Relaxed structures: Fm-3m ZrN(100) on Pnnm Zr2Se(100)

11 cells of ZrN(100) on 2 of Zr2Se(100), with [013] along [001]; the film is strained by +1.9% and −2.7% in the plane and +0.3% along its normal. The learned potential PET-MAD placed the film on the substrate, for up to three pairs of terminations. DFT then relaxed up to 6 Å on each side of the interface, with the rest of the substrate held and the rest of the film rigid, and the same atoms of each slab alone.

The strained slab of Fm-3m ZrN(100) alone (66 N and 66 Zr atoms), relaxed in r2SCAN+rVV10:
132
Lattice="-7.2359 0 0 -3.618 -15.8186 0 0 0 25.6" pbc="T T F"
N -7.062 -15.431 7.02
N -4.101 -13.993 7.02
N -8.377 -12.555 7.02
N -5.417 -11.117 7.02
N -2.457 -9.679 7.02
N -6.733 -8.241 7.02
N -3.773 -6.803 7.02
N -8.048 -5.365 7.02
N -5.088 -3.927 7.02
N -2.128 -2.489 7.02
N -6.404 -1.051 7.02
Zr -9.199 -14.712 7.181
Zr -6.239 -13.274 7.181
Zr -3.279 -11.836 7.181
Zr -7.555 -10.398 7.181
Zr -4.595 -8.96 7.181
Zr -8.871 -7.522 7.181
Zr -5.91 -6.084 7.181
Zr -2.95 -4.646 7.181
Zr -7.226 -3.208 7.181
Zr -4.266 -1.77 7.181
Zr -1.306 -0.332 7.181
N -9.2 -14.712 9.335
N -6.239 -13.274 9.335
N -3.279 -11.836 9.336
N -7.555 -10.398 9.336
N -4.595 -8.96 9.335
N -8.871 -7.522 9.335
N -5.91 -6.084 9.335
N -2.95 -4.646 9.336
N -7.226 -3.208 9.335
N -4.266 -1.77 9.335
N -1.306 -0.332 9.335
Zr -7.062 -15.431 9.391
Zr -4.101 -13.993 9.391
Zr -8.377 -12.555 9.391
Zr -5.417 -11.117 9.391
Zr -2.457 -9.679 9.391
Zr -6.733 -8.241 9.391
Zr -3.772 -6.803 9.391
Zr -8.048 -5.365 9.391
Zr -5.088 -3.927 9.391
Zr -2.128 -2.489 9.391
Zr -6.404 -1.051 9.391
N -7.062 -15.431 11.652
Zr -9.2 -14.712 11.652
N -4.101 -13.993 11.652
Zr -6.239 -13.274 11.652
N -8.377 -12.555 11.652
Zr -3.279 -11.836 11.652
N -5.417 -11.117 11.652
Zr -7.555 -10.398 11.652
N -2.457 -9.679 11.652
Zr -4.595 -8.96 11.652
N -6.733 -8.241 11.652
Zr -8.871 -7.522 11.652
N -3.772 -6.803 11.652
Zr -5.91 -6.084 11.652
N -8.048 -5.365 11.652
Zr -2.95 -4.646 11.652
N -5.088 -3.927 11.652
Zr -7.226 -3.208 11.652
N -2.128 -2.489 11.652
Zr -4.266 -1.77 11.652
N -6.404 -1.051 11.652
Zr -1.306 -0.332 11.652
Zr -7.062 -15.431 13.95
N -9.2 -14.712 13.95
Zr -4.101 -13.993 13.95
N -6.239 -13.274 13.95
Zr -8.377 -12.555 13.95
N -3.279 -11.836 13.95
Zr -5.417 -11.117 13.95
N -7.555 -10.398 13.95
Zr -2.457 -9.679 13.95
N -4.595 -8.96 13.95
Zr -6.733 -8.241 13.95
N -8.871 -7.522 13.95
Zr -3.772 -6.803 13.95
N -5.91 -6.084 13.95
Zr -8.048 -5.365 13.95
N -2.95 -4.646 13.95
Zr -5.088 -3.927 13.95
N -7.226 -3.208 13.95
Zr -2.128 -2.489 13.95
N -4.266 -1.77 13.95
Zr -6.404 -1.051 13.95
N -1.306 -0.332 13.95
Zr -9.201 -14.713 16.228
Zr -6.241 -13.275 16.228
Zr -3.281 -11.837 16.228
Zr -7.556 -10.399 16.228
Zr -4.596 -8.961 16.228
Zr -8.872 -7.523 16.228
Zr -5.912 -6.085 16.228
Zr -2.952 -4.647 16.228
Zr -7.228 -3.209 16.228
Zr -4.268 -1.771 16.228
Zr -1.307 -0.333 16.228
N -7.061 -15.432 16.26
N -4.101 -13.994 16.26
N -8.377 -12.556 16.26
N -5.417 -11.118 16.26
N -2.457 -9.68 16.26
N -6.732 -8.242 16.26
N -3.772 -6.804 16.26
N -8.048 -5.366 16.26
N -5.088 -3.928 16.26
N -2.128 -2.49 16.26
N -6.404 -1.052 16.26
Zr -7.062 -15.431 18.417
Zr -4.102 -13.993 18.417
Zr -8.377 -12.555 18.417
Zr -5.417 -11.117 18.417
Zr -2.457 -9.679 18.417
Zr -6.733 -8.241 18.417
Zr -3.773 -6.803 18.417
Zr -8.049 -5.365 18.417
Zr -5.088 -3.927 18.417
Zr -2.128 -2.489 18.417
Zr -6.404 -1.051 18.417
N -9.198 -14.71 18.618
N -6.238 -13.273 18.618
N -3.278 -11.834 18.618
N -7.553 -10.396 18.618
N -4.593 -8.958 18.618
N -8.869 -7.52 18.618
N -5.909 -6.082 18.618
N -2.949 -4.644 18.618
N -7.225 -3.206 18.618
N -4.264 -1.768 18.618
N -1.304 -0.33 18.618
